Relaxed structures: Fm-3m TiN(100) on F-43m TiNiSn(100)

4 cells of TiN(100) on 2 of TiNiSn(100), with [01-1] along [001]; the film is strained by −1.6% and −1.6% in the plane and +0.7% along its normal. The learned potential PET-MAD placed the film on the substrate, for up to three pairs of terminations. DFT then relaxed up to 6 Å on each side of the interface, with the rest of the substrate held and the rest of the film rigid, and the same atoms of each slab alone.

The interface (24 N, 16 Ni, 16 Sn and 40 Ti atoms), relaxed in r2SCAN+rVV10:
96
Lattice="4.1671 4.1671 0 -4.1671 4.1671 0 0 0 50.4" pbc="T T F"
Ni 0.001 6.252 7.364
Sn -0.001 0.18 8.451
Sn -0.002 3.988 8.45
Ti -1.958 6.255 8.706
Ti 1.958 6.253 8.706
Ni -2.084 4.167 10.047
Ni 2.084 4.166 10.047
Ti 0 0.001 11.496
Ti 0 4.165 11.496
Sn -2.083 6.249 11.554
Sn 2.08 6.249 11.554
Ni 0 2.084 12.994
Ni 0 6.251 12.994
Sn 0 0 14.468
Ti -2.084 2.084 14.468
Ti 2.084 2.084 14.468
Sn 0 4.167 14.468
Ni -2.084 4.167 15.941
Ni 2.084 4.167 15.941
Ti 0 0 17.414
Sn -2.084 2.084 17.414
Sn 2.084 2.084 17.414
Ti 0 4.167 17.414
Ni 0 2.084 18.887
Ni 0 6.251 18.887
Sn 0 0 20.361
Ti -2.084 2.084 20.361
Ti 2.084 2.084 20.361
Sn 0 4.167 20.361
Ni -2.084 4.167 21.834
Ni 2.084 4.167 21.834
Ti 0 0 23.307
Sn -2.084 2.084 23.307
Sn 2.084 2.084 23.307
Ti 0 4.167 23.307
Ni 0 2.084 24.781
Ni 0 6.251 24.781
Sn -0.004 4.171 26.225
Sn 4.163 4.163 26.225
Ti -2.076 2.084 26.274
Ti 2.07 2.084 26.274
Ni -2.088 4.168 27.72
Ni 2.079 4.167 27.72
Ti -0.007 0.083 29.095
Ti -0.007 4.085 29.095
Sn -1.97 6.251 29.278
Sn 1.955 6.251 29.276
Ni -0.01 2.084 30.562
Ti -2.079 6.251 32.319
Ti 2.048 6.251 32.318
N -0.015 2.084 32.413
N -2.099 4.167 32.403
Ti -0.016 4.193 32.402
N 2.068 4.168 32.403
N -0.015 6.251 32.358
Ti -0.016 8.309 32.402
N 2.069 2.084 34.442
N -0.016 4.166 34.449
N 4.151 4.168 34.449
N 2.066 6.251 34.442
Ti -0.016 2.084 34.469
Ti -2.1 4.167 34.498
Ti 2.067 4.168 34.498
Ti -0.016 6.251 34.514
N -0.016 2.084 36.613
Ti 2.066 2.084 36.595
N -2.099 4.168 36.635
Ti -0.016 4.168 36.589
N 2.068 4.168 36.635
Ti 4.151 4.168 36.589
N -0.017 6.252 36.635
Ti 2.068 6.251 36.595
N 2.068 2.084 38.728
N -0.016 4.168 38.728
N 4.152 4.168 38.728
N 2.068 6.252 38.728
Ti -0.017 2.085 38.761
Ti -2.1 4.169 38.761
Ti 2.067 4.169 38.761
Ti -0.017 6.253 38.761
Ti 2.065 2.083 40.847
Ti -0.019 4.166 40.847
Ti 4.148 4.166 40.847
Ti 2.065 6.25 40.847
N -0.017 2.083 40.869
N -2.101 4.166 40.869
N 2.066 4.166 40.869
N -0.017 6.25 40.869
Ti -0.017 2.082 42.866
Ti -2.1 4.166 42.866
Ti 2.067 4.166 42.866
Ti -0.017 6.249 42.866
N 2.067 2.084 43.067
N -0.016 4.168 43.067
N 4.151 4.168 43.067
N 2.067 6.252 43.067

The slab of F-43m TiNiSn(100) alone (16 Ni, 16 Sn and 16 Ti atoms), relaxed in r2SCAN+rVV10:
48
Lattice="4.1671 4.1671 0 -4.1671 4.1671 0 0 0 38.4" pbc="T T F"
Ni 0.001 6.252 7.673
Sn -0.001 0.18 8.76
Sn -0.002 3.988 8.759
Ti -1.958 6.255 9.015
Ti 1.958 6.253 9.015
Ni -2.084 4.167 10.356
Ni 2.084 4.166 10.356
Ti 0 0.001 11.806
Ti 0 4.165 11.805
Sn -2.083 6.249 11.863
Sn 2.08 6.249 11.863
Ni 0 2.084 13.303
Ni 0 6.251 13.303
Sn 0 0 14.777
Ti -2.084 2.084 14.777
Ti 2.084 2.084 14.777
Sn 0 4.167 14.777
Ni -2.084 4.167 16.25
Ni 2.084 4.167 16.25
Ti 0 0 17.723
Sn -2.084 2.084 17.723
Sn 2.084 2.084 17.723
Ti 0 4.167 17.723
Ni 0 2.084 19.196
Ni 0 6.251 19.196
Sn 0 0 20.67
Ti -2.084 2.084 20.67
Ti 2.084 2.084 20.67
Sn 0 4.167 20.67
Ni -2.084 4.167 22.143
Ni 2.084 4.167 22.143
Ti 0 0 23.616
Sn -2.084 2.084 23.616
Sn 2.084 2.084 23.616
Ti 0 4.167 23.616
Ni 0 2.084 25.09
Ni 0 6.251 25.09
Sn -0.002 4.176 26.536
Sn -0.002 8.326 26.536
Ti -2.071 2.084 26.582
Ti 2.067 2.084 26.582
Ni -2.086 4.168 28.012
Ni 2.081 4.168 28.012
Ti -0.004 0.118 29.413
Ti -0.004 4.051 29.413
Sn -1.917 6.252 29.614
Sn 1.91 6.252 29.614
Ni -0.004 2.083 30.734

The strained slab of Fm-3m TiN(100) alone (24 N and 24 Ti atoms), relaxed in r2SCAN+rVV10:
48
Lattice="4.1671 4.1671 0 -4.1671 4.1671 0 0 0 24" pbc="T T F"
N -0.025 2.088 6.634
N -2.108 4.171 6.634
N 2.059 4.171 6.634
N -0.025 6.255 6.634
Ti 2.059 2.088 6.819
Ti -0.025 4.171 6.819
Ti 4.142 4.172 6.819
Ti 2.059 6.255 6.819
Ti -0.024 2.088 8.843
N 2.059 2.088 8.802
Ti -2.108 4.172 8.843
N -0.025 4.172 8.802
Ti 2.059 4.172 8.843
N 4.142 4.172 8.802
Ti -0.024 6.255 8.843
N 2.059 6.255 8.802
Ti 2.059 2.088 10.899
Ti -0.024 4.172 10.898
Ti 4.143 4.171 10.899
Ti 2.059 6.255 10.899
N -0.024 2.088 10.966
N -2.108 4.172 10.966
N 2.059 4.172 10.966
N -0.024 6.255 10.966
N 2.06 2.088 13.049
N -0.024 4.171 13.049
N 4.144 4.171 13.049
N 2.06 6.255 13.049
Ti -0.025 2.089 13.083
Ti -2.108 4.173 13.083
Ti 2.059 4.173 13.083
Ti -0.025 6.256 13.083
N -0.025 2.086 15.191
Ti 2.057 2.086 15.169
N -2.109 4.17 15.191
Ti -0.027 4.17 15.169
N 2.058 4.17 15.191
Ti 4.14 4.17 15.169
N -0.025 6.253 15.191
Ti 2.057 6.253 15.169
Ti -0.025 2.086 17.188
Ti -2.108 4.169 17.188
Ti 2.059 4.169 17.188
Ti -0.025 6.253 17.188
N 2.059 2.088 17.388
N -0.024 4.172 17.388
N 4.143 4.171 17.388
N 2.059 6.255 17.388
